Relaxed structures from a DFT study of gaseous GaMe2Br; name: bromodimethylgallium

They can include metastable forms and fragments. An ion may have rearranged or come apart. Learned potentials proposed many of the starting structures.

The neutral form of GaMe2Br (1 Br, 2 C, 1 Ga and 6 H atoms, singlet), relaxed in ωB97X-D3(BJ):
10
pbc="F F F"
Ga 0.178 -0.416 0.149
C 0.876 0.16 -1.582
H 0.656 -0.602 -2.334
H 1.963 0.252 -1.523
H 0.455 1.112 -1.907
C -1.107 0.377 1.388
H -1.513 1.321 1.022
H -1.929 -0.323 1.557
H -0.624 0.548 2.353
Br 1.044 -2.431 0.877

The cation of GaMe2Br (1 Br, 2 C, 1 Ga and 6 H atoms, charge +1, doublet), relaxed in ωB97X-D3(BJ):
10
pbc="F F F"
Ga 0.353 -0.86 0.009
C 0.739 0.227 -1.542
H 1.324 -0.381 -2.235
H 1.309 1.102 -1.228
H -0.2 0.535 -2.003
C -0.932 0.463 1.384
H -0.889 1.405 0.845
H -1.847 -0.123 1.316
H -0.349 0.365 2.297
Br 0.491 -2.732 1.156

The anion of GaMe2Br (1 Br, 2 C, 1 Ga and 6 H atoms, charge -1, doublet), relaxed in ωB97X-D3(BJ):
10
pbc="F F F"
Ga 0.764 -0.085 0.532
C 0.874 0.16 -1.473
H 0.049 -0.383 -1.949
H 1.815 -0.231 -1.87
H 0.796 1.219 -1.744
C -1.038 0.403 1.311
H -1.234 1.476 1.21
H -1.823 -0.146 0.776
H -1.097 0.138 2.37
Br 0.895 -2.551 0.836
